Relaxed surfaces of Ag2S2O7 (C2/c)

Miller indices refer to the conventional cell with roughly a = 11.8 Å, b = 6.9 Å, c = 7.0 Å, beta = 93.1°. A slab's termination, or an adsorbate's site, needn't be the most stable one. Unless it was free, the lattice is the bulk crystal's, which may come from another functional.

A (20-1) slab (12 Ag, 42 O and 12 S atoms), relaxed in r2SCAN+rVV10 with the first 30 atoms held:
66
Lattice="6.8565 0 0 -3.4283 8.6759 0 0 0 28.7088" pbc="T T F"
O -0.216 8.609 11.645
O 2.264 2.831 11.784
O 4.847 4.562 11.797
Ag 2.255 8.133 11.799
Ag 4.601 2.176 12.326
O 2.009 5.747 12.327
O -2.264 7.478 12.34
O 0.216 1.7 12.479
S 1.333 2.528 12.87
O 0.565 3.935 13.208
S 1.333 5.342 13.547
O 0.216 6.17 13.937
O 4.592 0.392 14.077
O 2.009 2.122 14.089
Ag 4.601 5.694 14.091
O 4.847 3.308 14.62
O 2.264 5.039 14.632
Ag -1.173 8.412 14.618
O 3.212 7.937 14.771
S 5.523 0.088 15.162
O -0.565 1.495 15.501
S 5.523 2.903 15.839
O -0.216 3.73 16.23
Ag 2.255 3.255 16.383
O -1.164 6.628 16.369
O 1.419 8.359 16.382
O 2.009 0.869 16.912
O 4.592 2.599 16.924
Ag 1.173 5.973 16.91
O 3.644 5.497 17.064
O 2.715 7.67 7.431
O 0.501 6.607 7.621
O 5.588 2.078 7.894
Ag -1.851 7.071 7.892
S 1.548 7.392 8.247
O 4.135 0.124 8.436
S 4.717 1.584 8.921
O 3.46 2.284 9.131
O 4.571 5.236 9.482
Ag 0.991 1.95 9.615
O 1.895 6.952 9.596
O -2.028 8.239 10.049
Ag 2.28 4.623 10.094
O 5.459 1.316 10.172
O -0.199 4.161 10.192
S -1.346 4.959 10.563
O -0.596 6.391 10.875
S -1.337 7.793 11.256
S -2.091 6.314 17.453
O -2.832 7.715 17.834
S 1.346 0.471 18.146
O 0.199 1.269 18.517
O 1.398 4.114 18.537
Ag 4.576 0.807 18.615
O -1.4 5.867 18.66
Ag -0.991 3.481 19.094
O 1.534 7.154 19.112
O 2.285 0.194 19.227
O 3.397 3.146 19.578
S 2.14 3.847 19.787
O 2.721 5.307 20.273
S 1.88 6.714 20.462
O 1.269 3.352 20.814
Ag -1.577 7.035 20.817
O 2.928 7.499 21.088
O 0.713 6.436 21.278

A (100) slab (8 Ag, 28 O and 8 S atoms), relaxed in r2SCAN+rVV10 with the first 20 atoms held:
44
Lattice="6.6948 0 0 0 6.8565 0 0 0 24.4643" pbc="T T F"
O 3.226 1.419 9.861
O 6.573 5.437 9.861
S 2.095 2.095 10.472
S 5.443 4.761 10.472
O 1.131 1.164 11.055
Ag 5.327 1.173 11.109
Ag 1.979 5.684 11.109
O 4.478 5.693 11.055
O 2.431 3.212 11.323
O 5.778 3.644 11.323
O 3.148 0.216 13.141
O 6.495 6.641 13.141
Ag 0.252 2.255 13.355
O 4.447 2.264 13.409
O 1.1 4.592 13.409
Ag 3.599 4.601 13.355
S 3.483 1.333 13.992
S 0.136 5.523 13.992
O 2.353 2.009 14.604
O 5.7 4.847 14.604
O 0.289 3.203 7.131
O 3.637 3.653 7.131
O 1.495 1.09 7.454
O 4.843 5.766 7.454
Ag 3.931 1.254 7.552
Ag 0.583 5.603 7.552
S 0.559 2.079 7.987
S 3.906 4.778 7.987
O 6.087 1.45 8.59
O 2.74 5.407 8.59
O 1.332 2.841 9.241
O 4.68 4.016 9.241
O 4.246 0.587 15.223
O 0.899 6.269 15.223
O 6.186 1.978 15.874
O 2.839 4.878 15.874
S 5.02 1.35 16.478
S 1.672 5.507 16.478
Ag 1.647 2.175 16.912
Ag 4.995 4.682 16.912
O 4.083 2.338 17.011
O 0.736 4.519 17.011
O 5.289 0.225 17.333
O 1.941 6.632 17.333
